Relaxed structures: Pnnm FeP2(010) on P3221 SiO2(10-11)

5 cells of FeP2(010) on 2 of SiO2(10-11), with [100] along [1-210]; the film is strained by +0.9% and −0.9% in the plane and +0.2% along its normal. The learned potential PET-MAD placed the film on the substrate, for up to three pairs of terminations. DFT then relaxed up to 6 Å on each side of the interface, with the rest of the substrate held and the rest of the film rigid, and the same atoms of each slab alone.

The interface (40 Fe, 72 O, 80 P and 36 Si atoms), relaxed in r2SCAN+rVV10:
228
Lattice="4.874 0 0 0 13.6808 0 0 0 56" pbc="T T F"
O 3.217 0.142 7.4
O 0.78 6.982 7.4
O 3.18 5.485 7.547
O 0.743 12.325 7.547
Si 2.142 6.693 8.01
Si 4.579 13.533 8.01
O 1.702 3.316 8.132
O 4.139 10.157 8.132
Si 2.88 4.304 8.59
Si 0.443 11.144 8.59
O 0.51 1.047 8.744
O 2.947 7.887 8.744
Si 0.67 2.579 9.137
Si 3.107 9.419 9.137
O 4.133 3.442 9.154
O 1.696 10.282 9.154
O 1.983 5.482 9.589
O 4.42 12.323 9.589
O 1.455 2.608 10.587
O 3.892 9.449 10.587
O 3.413 0.697 10.958
Si 1.172 5.924 10.979
O 0.976 7.538 10.958
Si 3.609 12.764 10.979
O 4.59 5.261 11.18
O 2.153 12.101 11.18
Si 2.519 1.904 11.597
Si 0.082 8.745 11.597
O 3.544 3.045 12.176
O 2.13 5.372 12.155
O 1.107 9.886 12.176
O 4.567 12.213 12.155
Si 3.569 4.657 12.302
Si 1.132 11.497 12.302
O 1.675 1.264 12.812
O 4.112 8.105 12.812
O 4.112 5.041 13.771
O 1.675 11.881 13.771
Si 1.132 1.648 14.281
Si 3.569 8.488 14.281
O 1.107 3.26 14.407
O 3.544 10.1 14.407
O 4.529 1.033 14.476
O 2.092 7.874 14.476
Si 0.173 4.455 14.952
Si 2.61 11.295 14.952
O 2.092 1.036 15.429
O 4.529 7.876 15.429
O 1.107 5.65 15.497
O 3.544 12.49 15.497
Si 3.569 0.421 15.624
Si 1.132 7.262 15.624
O 4.112 3.869 16.134
O 1.675 10.709 16.134
O 4.112 0.805 17.092
O 1.675 7.645 17.092
Si 3.569 4.253 17.602
Si 1.132 11.093 17.602
O 3.544 5.864 17.729
O 1.107 12.705 17.729
O 2.092 3.638 17.797
O 4.529 10.478 17.797
Si 0.173 0.219 18.274
Si 2.61 7.059 18.274
O 1.107 1.414 18.819
O 4.529 3.641 18.75
O 3.544 8.255 18.819
O 2.092 10.481 18.75
Si 1.132 3.026 18.945
Si 3.569 9.866 18.945
O 1.675 6.474 19.455
O 4.112 13.314 19.455
O 1.675 3.41 20.414
O 4.112 10.25 20.414
Si 3.605 0.018 20.946
Si 1.141 6.873 20.923
O 3.586 1.645 21.023
O 4.537 6.258 21.106
O 1.101 8.473 21.054
O 2.14 13.108 21.242
Si 2.663 2.843 21.566
Si 0.157 9.666 21.598
O 3.579 4.05 22.12
O 2.102 6.26 22.076
O 1.125 10.844 22.098
O 4.579 13.115 22.08
Si 3.586 5.664 22.262
Si 1.145 12.437 22.339
O 1.793 2.259 22.811
O 4.043 9.139 22.76
O 4.157 6.061 23.726
O 1.519 12.678 23.878
Si 1.242 2.781 24.222
O 1.251 4.389 24.271
Si 3.991 9.543 24.338
O 4.625 2.216 24.438
O 3.576 11.104 24.428
Si 0.311 5.572 24.851
O 0.61 9.254 24.878
Si 2.579 12.239 25.038
O 2.995 8.55 25.106
O 3.452 13.651 25.108
Si 3.622 1.498 25.469
O 2.181 2.27 25.467
O 1.263 6.698 25.477
Si 1.563 8.344 25.853
O 4.242 4.8 26.027
O 1.935 11.831 26.421
P 4.43 7.383 27.538
P 4.509 10.164 27.469
P 4.536 12.68 27.522
P 4.495 1.781 27.575
P 4.562 4.71 27.593
Fe 1.19 8.686 28.232
Fe 1.196 0.465 28.344
Fe 1.193 3.228 28.264
Fe 1.21 6.007 28.337
Fe 1.285 11.468 28.34
P 2.801 4.639 28.94
P 2.883 10.064 28.943
P 2.801 1.822 28.985
P 2.835 7.422 29.011
P 2.893 12.776 29.013
P 0.416 0.475 30.34
P 0.408 3.235 30.309
P 0.409 6.011 30.339
P 0.415 8.731 30.308
P 0.436 11.415 30.327
Fe 3.691 1.873 31.043
Fe 3.698 4.603 31.016
Fe 3.678 7.351 31.087
Fe 3.688 10.07 31.078
Fe 3.696 12.814 31.081
P 2.099 0.485 31.805
P 2.096 3.24 31.78
P 2.096 5.99 31.798
P 2.075 8.722 31.804
P 2.092 11.433 31.811
P 4.52 1.871 33.137
P 4.52 4.607 33.137
P 4.52 7.343 33.137
P 4.52 10.079 33.137
P 4.52 12.816 33.137
Fe 1.25 0.5 33.875
Fe 1.25 3.236 33.875
Fe 1.25 5.973 33.875
Fe 1.25 8.709 33.875
Fe 1.25 11.445 33.875
P 2.854 1.87 34.615
P 2.854 4.606 34.615
P 2.854 7.342 34.615
P 2.854 10.078 34.615
P 2.854 12.815 34.615
P 0.418 0.504 35.951
P 0.418 3.24 35.951
P 0.418 5.976 35.951
P 0.418 8.712 35.951
P 0.418 11.448 35.951
Fe 3.689 1.87 36.692
Fe 3.689 4.606 36.692
Fe 3.689 7.342 36.692
Fe 3.689 10.078 36.692
Fe 3.689 12.815 36.692
P 2.082 0.501 37.427
P 2.082 3.237 37.427
P 2.082 5.974 37.427
P 2.082 8.71 37.427
P 2.082 11.446 37.427
P 4.52 1.871 38.768
P 4.52 4.607 38.768
P 4.52 7.343 38.768
P 4.52 10.079 38.768
P 4.52 12.816 38.768
Fe 1.25 0.5 39.506
Fe 1.25 3.236 39.506
Fe 1.25 5.973 39.506
Fe 1.25 8.709 39.506
Fe 1.25 11.445 39.506
P 2.854 1.87 40.246
P 2.854 4.606 40.246
P 2.854 7.342 40.246
P 2.854 10.078 40.246
P 2.854 12.815 40.246
P 0.418 0.504 41.581
P 0.418 3.24 41.581
P 0.418 5.976 41.581
P 0.418 8.712 41.581
P 0.418 11.448 41.581
Fe 3.689 1.87 42.323
Fe 3.689 4.606 42.323
Fe 3.689 7.342 42.323
Fe 3.689 10.078 42.323
Fe 3.689 12.815 42.323
P 2.082 0.501 43.058
P 2.082 3.237 43.058
P 2.082 5.974 43.058
P 2.082 8.71 43.058
P 2.082 11.446 43.058
P 4.532 1.873 44.382
P 4.532 4.609 44.382
P 4.532 7.345 44.382
P 4.532 10.081 44.382
P 4.532 12.817 44.382
Fe 1.246 0.504 45.112
Fe 1.246 3.24 45.112
Fe 1.246 5.976 45.112
Fe 1.246 8.712 45.112
Fe 1.246 11.448 45.112
P 2.846 1.872 45.837
P 2.846 4.608 45.837
P 2.846 7.344 45.837
P 2.846 10.08 45.837
P 2.846 12.816 45.837
P 0.362 0.508 47.197
P 0.362 3.244 47.197
P 0.362 5.98 47.197
P 0.362 8.716 47.197
P 0.362 11.453 47.197
Fe 3.612 1.873 47.822
Fe 3.612 4.609 47.822
Fe 3.612 7.346 47.822
Fe 3.612 10.082 47.822
Fe 3.612 12.818 47.822
P 2.055 0.511 48.654
P 2.055 3.248 48.654
P 2.055 5.984 48.654
P 2.055 8.72 48.654
P 2.055 11.456 48.654

The strained slab of Pnnm FeP2(010) alone (40 Fe and 80 P atoms), relaxed in r2SCAN+rVV10:
120
Lattice="4.874 0 0 0 13.6808 0 0 0 34.56" pbc="T T F"
P 4.491 1.91 6.622
P 4.491 4.647 6.622
P 4.491 7.383 6.622
P 4.491 10.119 6.622
P 4.491 12.855 6.622
Fe 1.17 0.542 7.537
Fe 1.17 3.279 7.537
Fe 1.17 6.015 7.537
Fe 1.17 8.751 7.537
Fe 1.17 11.487 7.537
P 2.837 1.911 8.135
P 2.837 4.647 8.135
P 2.837 7.383 8.135
P 2.837 10.119 8.135
P 2.837 12.855 8.135
P 0.387 0.542 9.514
P 0.387 3.278 9.514
P 0.387 6.015 9.514
P 0.387 8.751 9.514
P 0.387 11.487 9.514
Fe 3.666 1.91 10.244
Fe 3.666 4.647 10.244
Fe 3.666 7.383 10.244
Fe 3.666 10.119 10.244
Fe 3.666 12.855 10.244
P 2.068 0.542 10.981
P 2.068 3.278 10.981
P 2.068 6.014 10.981
P 2.068 8.751 10.981
P 2.068 11.487 10.981
P 4.489 1.912 12.319
P 4.489 4.648 12.319
P 4.489 7.384 12.319
P 4.489 10.12 12.319
P 4.489 12.856 12.319
Fe 1.219 0.541 13.057
Fe 1.219 3.277 13.057
Fe 1.219 6.013 13.057
Fe 1.219 8.75 13.057
Fe 1.219 11.486 13.057
P 2.823 1.911 13.797
P 2.823 4.647 13.797
P 2.823 7.383 13.797
P 2.823 10.119 13.797
P 2.823 12.855 13.797
P 0.386 0.544 15.133
P 0.386 3.281 15.133
P 0.386 6.017 15.133
P 0.386 8.753 15.133
P 0.386 11.489 15.133
Fe 3.658 1.911 15.874
Fe 3.658 4.647 15.874
Fe 3.658 7.383 15.874
Fe 3.658 10.119 15.874
Fe 3.658 12.855 15.874
P 2.051 0.542 16.61
P 2.051 3.278 16.61
P 2.051 6.014 16.61
P 2.051 8.751 16.61
P 2.051 11.487 16.61
P 4.489 1.912 17.95
P 4.489 4.648 17.95
P 4.489 7.384 17.95
P 4.489 10.12 17.95
P 4.489 12.856 17.95
Fe 1.219 0.541 18.688
Fe 1.219 3.277 18.688
Fe 1.219 6.013 18.688
Fe 1.219 8.75 18.688
Fe 1.219 11.486 18.688
P 2.823 1.911 19.428
P 2.823 4.647 19.428
P 2.823 7.383 19.428
P 2.823 10.119 19.428
P 2.823 12.855 19.428
P 0.386 0.544 20.764
P 0.386 3.281 20.764
P 0.386 6.017 20.764
P 0.386 8.753 20.764
P 0.386 11.489 20.764
Fe 3.658 1.911 21.505
Fe 3.658 4.647 21.505
Fe 3.658 7.383 21.505
Fe 3.658 10.119 21.505
Fe 3.658 12.855 21.505
P 2.051 0.542 22.24
P 2.051 3.278 22.24
P 2.051 6.014 22.24
P 2.051 8.751 22.24
P 2.051 11.487 22.24
P 4.501 1.913 23.564
P 4.501 4.649 23.564
P 4.501 7.386 23.564
P 4.501 10.122 23.564
P 4.501 12.858 23.564
Fe 1.215 0.544 24.295
Fe 1.215 3.28 24.295
Fe 1.215 6.017 24.295
Fe 1.215 8.753 24.295
Fe 1.215 11.489 24.295
P 2.814 1.913 25.019
P 2.814 4.649 25.019
P 2.814 7.385 25.019
P 2.814 10.121 25.019
P 2.814 12.857 25.019
P 0.331 0.549 26.379
P 0.331 3.285 26.379
P 0.331 6.021 26.379
P 0.331 8.757 26.379
P 0.331 11.493 26.379
Fe 3.58 1.914 27.004
Fe 3.58 4.65 27.004
Fe 3.58 7.386 27.004
Fe 3.58 10.122 27.004
Fe 3.58 12.859 27.004
P 2.023 0.552 27.836
P 2.023 3.288 27.836
P 2.023 6.024 27.836
P 2.023 8.761 27.836
P 2.023 11.497 27.836

The interface (40 Fe, 72 O, 80 P and 36 Si atoms), relaxed in r2SCAN+rVV10:
228
Lattice="4.874 0 0 0 13.6808 0 0 0 56" pbc="T T F"
O 4.256 2.595 6.808
O 1.819 9.435 6.808
Si 3.633 3.105 8.101
Si 1.196 9.945 8.101
O 3.651 4.836 8.3
O 1.214 11.677 8.3
O 2.072 2.795 8.488
O 4.509 9.635 8.488
Si 3.029 5.871 9.263
Si 0.592 12.712 9.263
O 1.151 0.482 9.359
O 3.588 7.322 9.359
Si 1.095 2.146 9.55
O 4.458 2.668 9.496
Si 3.532 8.986 9.55
O 2.021 9.509 9.496
O 1.733 5.514 10.105
O 4.17 12.354 10.105
O 1.631 2.411 11.057
O 4.068 9.251 11.057
Si 1.123 5.906 11.579
Si 3.56 12.747 11.579
O 3.544 0.659 11.683
O 4.487 5.304 11.675
O 1.107 7.499 11.683
O 2.05 12.145 11.675
Si 2.595 1.862 12.209
Si 0.158 8.702 12.209
O 2.075 5.252 12.695
O 4.512 12.092 12.695
O 3.544 3.045 12.754
O 1.107 9.886 12.754
Si 3.569 4.657 12.881
Si 1.132 11.497 12.881
O 1.675 1.264 13.391
O 4.112 8.105 13.391
O 4.112 5.041 14.349
O 1.675 11.881 14.349
Si 1.132 1.648 14.859
Si 3.569 8.488 14.859
O 1.107 3.26 14.986
O 3.544 10.1 14.986
O 4.529 1.033 15.054
O 2.092 7.874 15.054
Si 0.173 4.455 15.53
Si 2.61 11.295 15.53
O 2.092 1.036 16.007
O 4.529 7.876 16.007
O 1.107 5.65 16.075
O 3.544 12.49 16.075
Si 3.569 0.421 16.202
Si 1.132 7.262 16.202
O 4.112 3.869 16.712
O 1.675 10.709 16.712
O 4.112 0.805 17.67
O 1.675 7.645 17.67
Si 3.569 4.253 18.18
Si 1.132 11.093 18.18
O 3.544 5.864 18.307
O 1.107 12.705 18.307
O 2.092 3.638 18.375
O 4.529 10.478 18.375
Si 0.173 0.219 18.852
Si 2.61 7.059 18.852
O 4.529 3.641 19.329
O 2.092 10.481 19.329
O 1.107 1.414 19.397
O 3.544 8.255 19.397
Si 1.132 3.026 19.524
Si 3.569 9.866 19.524
O 1.675 6.474 20.034
O 4.112 13.314 20.034
O 1.675 3.41 20.992
O 4.112 10.25 20.992
Si 1.352 6.864 21.593
O 1.208 8.48 21.628
Si 3.807 13.605 21.62
O 3.299 1.453 21.793
Si 2.682 2.898 22.141
O 4.818 6.281 22.051
Si 0.13 9.573 22.152
O 2.702 12.594 22.202
O 3.848 3.976 22.357
O 0.282 13.382 22.482
O 2.38 6.22 22.661
O 0.946 10.773 22.824
Si 3.78 5.476 22.958
O 3.894 8.905 23.099
Si 1.349 12.307 23.05
O 1.781 2.992 23.463
O 4.506 2.031 24.491
O 4.029 5.392 24.574
Si 3.296 9.074 24.583
O 1.804 8.461 24.661
O 1.551 12.433 24.66
Si 1.102 2.609 24.84
O 3.409 10.645 24.98
O 3.87 13.294 25.102
Si 3.639 1.142 25.508
O 2.071 1.522 25.546
O 4.238 8.197 25.519
Si 2.886 12.061 25.532
O 0.92 3.858 25.844
Si 4.829 5.169 25.984
Si 0.904 8.003 25.96
O 1.029 6.366 26.212
O 4.271 1.502 26.969
O 1.273 8.854 27.215
P 3.222 12.266 27.779
P 3.589 4.628 28.014
P 3.578 7.18 28.201
P 3.566 10.05 28.249
P 3.558 1.594 28.421
Fe 2.045 3.116 28.924
Fe 1.974 0.263 29.005
Fe 1.99 5.837 29.01
Fe 1.993 8.572 29
Fe 1.891 11.244 29.145
P 0.372 4.47 29.565
P 0.455 1.7 29.7
P 0.353 7.208 29.688
P 0.321 9.914 29.749
P 0.431 12.631 29.756
P 2.783 0.326 31.009
P 2.796 3.09 30.971
P 2.78 5.824 31.007
P 2.78 8.531 31.018
P 2.755 11.238 31.076
Fe 4.393 1.711 31.739
Fe 4.371 4.441 31.7
Fe 4.355 12.65 31.73
Fe 4.385 7.174 31.769
Fe 4.371 9.895 31.794
P 1.101 0.332 32.49
P 1.11 3.088 32.46
P 1.101 5.805 32.48
P 1.112 8.533 32.502
P 1.082 11.268 32.528
P 3.547 1.703 33.828
P 3.547 4.439 33.828
P 3.547 7.175 33.828
P 3.547 9.912 33.828
P 3.547 12.648 33.828
Fe 1.943 0.333 34.565
Fe 1.943 3.069 34.565
Fe 1.943 5.805 34.565
Fe 1.943 8.541 34.565
Fe 1.943 11.277 34.565
P 0.339 1.702 35.305
P 0.339 4.438 35.305
P 0.339 7.175 35.305
P 0.339 9.911 35.305
P 0.339 12.647 35.305
P 2.775 0.336 36.641
P 2.775 3.072 36.641
P 2.775 5.808 36.641
P 2.775 8.544 36.641
P 2.775 11.28 36.641
Fe 4.378 1.702 37.382
Fe 4.378 4.438 37.382
Fe 4.378 7.175 37.382
Fe 4.378 9.911 37.382
Fe 4.378 12.647 37.382
P 1.111 0.333 38.118
P 1.111 3.07 38.118
P 1.111 5.806 38.118
P 1.111 8.542 38.118
P 1.111 11.278 38.118
P 3.547 1.703 39.459
P 3.547 4.439 39.459
P 3.547 7.175 39.459
P 3.547 9.912 39.459
P 3.547 12.648 39.459
Fe 1.943 0.333 40.196
Fe 1.943 3.069 40.196
Fe 1.943 5.805 40.196
Fe 1.943 8.541 40.196
Fe 1.943 11.277 40.196
P 0.339 1.702 40.936
P 0.339 4.438 40.936
P 0.339 7.175 40.936
P 0.339 9.911 40.936
P 0.339 12.647 40.936
P 2.775 0.336 42.272
P 2.775 3.072 42.272
P 2.775 5.808 42.272
P 2.775 8.544 42.272
P 2.775 11.28 42.272
Fe 4.378 1.702 43.013
Fe 4.378 4.438 43.013
Fe 4.378 7.175 43.013
Fe 4.378 9.911 43.013
Fe 4.378 12.647 43.013
P 1.111 0.333 43.749
P 1.111 3.07 43.749
P 1.111 5.806 43.749
P 1.111 8.542 43.749
P 1.111 11.278 43.749
P 3.535 1.705 45.072
P 3.535 4.441 45.072
P 3.535 7.177 45.072
P 3.535 9.913 45.072
P 3.535 12.649 45.072
Fe 1.946 0.336 45.803
Fe 1.946 3.072 45.803
Fe 1.946 5.808 45.803
Fe 1.946 8.544 45.803
Fe 1.946 11.28 45.803
P 0.347 1.704 46.528
P 0.347 4.44 46.528
P 0.347 7.176 46.528
P 0.347 9.912 46.528
P 0.347 12.648 46.528
P 2.831 0.34 47.887
P 2.831 3.076 47.887
P 2.831 5.812 47.887
P 2.831 8.549 47.887
P 2.831 11.285 47.887
Fe 4.455 1.705 48.512
Fe 4.455 4.441 48.512
Fe 4.455 7.178 48.512
Fe 4.455 9.914 48.512
Fe 4.455 12.65 48.512
P 1.138 0.344 49.344
P 1.138 3.08 49.344
P 1.138 5.816 49.344
P 1.138 8.552 49.344
P 1.138 11.288 49.344
